Relaxed crystal structures

K2NaRhF6 (Fm-3m), relaxed in PBE:
{"group": "Fm-3m", "cell": {"a": 8.509}, "sites": [["K", "8c", 0.25, 0.25, 0.25], ["Na", "4a", 0, 0, 0], ["Rh", "4b", 0.5, 0.5, 0.5], ["F", "24e", 0.265, 0, 0]]}

K2NaYF6 (Fm-3m), relaxed in PBE:
{"group": "Fm-3m", "cell": {"a": 8.898}, "sites": [["K", "8c", 0.25, 0.25, 0.25], ["Na", "4a", 0, 0, 0], ["Y", "4b", 0.5, 0.5, 0.5], ["F", "24e", 0.2563, 0, 0]]}

K2NaAlAs2 (Ibam), relaxed in PBE:
{"group": "Ibam", "cell": {"a": 6.808, "b": 15.119, "c": 6.521}, "sites": [["K", "8j", 0.2422, 0.3251, 0], ["Na", "4b", 0.5, 0, 0.25], ["Al", "4a", 0, 0, 0.25], ["As", "8j", 0.2004, 0.0941, 0]]}

KNaZnTe2 (C2/m), relaxed in PBE:
{"group": "I2/m", "cell": {"a": 13.286, "b": 6.917, "c": 7.273, "beta": 89.15}, "sites": [["K", "4i", 0.3589, 0, 0.1693], ["Na", "4i", 0.8646, 0, 0.3285], ["Zn", "4g", 0, 0.2496, 0], ["Te", "4i", 0.0975, 0, 0.222], ["Te", "4i", 0.6243, 0, 0.3181]]}

KNaCdTe2 (C2/m), relaxed in PBE:
{"group": "I2/m", "cell": {"a": 13.239, "b": 7.166, "c": 7.659, "beta": 89.72}, "sites": [["K", "4i", 0.3596, 0, 0.1606], ["Na", "4i", 0.8678, 0, 0.3442], ["Cd", "4g", 0, 0.2486, 0], ["Te", "4i", 0.1011, 0, 0.2391], ["Te", "4i", 0.63, 0, 0.3068]]}

KNaCdTe2 (P-1), relaxed in PBE:
{"group": "P-1", "cell": {"a": 8.54, "b": 7.315, "c": 7.68, "alpha": 86.44, "beta": 61.53, "gamma": 62.88}, "sites": [["K", "2i", 0.7186, 0.6618, 0.7975], ["Na", "2i", 0.7372, 0.1861, 0.4826], ["Cd", "2i", 0.0043, 0.246, -0.0084], ["Te", "2i", 0.1988, 0.8874, 0.1388], ["Te", "2i", 0.2592, 0.3869, 0.6811]]}

K2NaAuTe2 (Ibam), relaxed in PBE:
{"group": "Ibam", "cell": {"a": 7.876, "b": 13.394, "c": 8.96}, "sites": [["K", "8g", 0, 0.2088, 0.25], ["Na", "4b", 0.5, 0, 0.25], ["Au", "4c", 0, 0, 0], ["Te", "8j", 0.2803, 0.1091, 0]]}

KNaMgTe2 (C2/m), relaxed in PBE:
{"group": "I2/m", "cell": {"a": 13.264, "b": 6.95, "c": 7.678, "beta": 90.66}, "sites": [["K", "4i", 0.3532, 0, 0.1481], ["Na", "4i", 0.8646, 0, 0.3472], ["Mg", "4g", 0, 0.2497, 0], ["Te", "4i", 0.0965, 0, 0.2379], ["Te", "4i", 0.6273, 0, 0.3143]]}

KNaMgTe2 (P-1), relaxed in PBE:
{"group": "P-1", "cell": {"a": 8.475, "b": 7.061, "c": 7.719, "alpha": 86.6, "beta": 62.01, "gamma": 63.2}, "sites": [["K", "2i", 0.7069, 0.6704, 0.7901], ["Na", "2i", 0.731, 0.1868, 0.489], ["Mg", "2i", 0.0031, 0.2473, -0.0058], ["Te", "2i", 0.191, 0.8894, 0.1423], ["Te", "2i", 0.2546, 0.3851, 0.6907]]}

KNaMgTe2 (Ima2), relaxed in PBE:
{"group": "Ima2", "cell": {"a": 6.9, "b": 7.585, "c": 13.559}, "sites": [["Mg", "4a", 0, 0, 0], ["Te", "4b", 0.25, 0.2251, 0.1077], ["Te", "4b", 0.25, 0.7973, 0.8826], ["K", "4b", 0.25, 0.1617, 0.3544], ["Na", "4b", 0.25, 0.8528, 0.6376]]}

KNaMgTe2 (Ima2), relaxed in PBE:
{"group": "Ima2", "cell": {"a": 6.968, "b": 13.251, "c": 7.691}, "sites": [["Mg", "4a", 0, 0, 0], ["Te", "4b", 0.25, 0.1202, 0.2095], ["Te", "4b", 0.25, 0.898, 0.7783], ["K", "4b", 0.25, 0.6438, 0.8384], ["Na", "4b", 0.25, 0.3638, 0.145]]}

KNaMgTe2 (Pbcm), relaxed in PBE:
{"group": "Pbcm", "cell": {"a": 13.231, "b": 7.645, "c": 6.979}, "sites": [["K", "4d", 0.8876, 0.0758, 0.25], ["Na", "4d", 0.6109, 0.3851, 0.25], ["Mg", "4c", 0.2754, 0.25, 0], ["Te", "4d", 0.3809, 0.4726, 0.25], ["Te", "4d", 0.1562, 0.0422, 0.25]]}
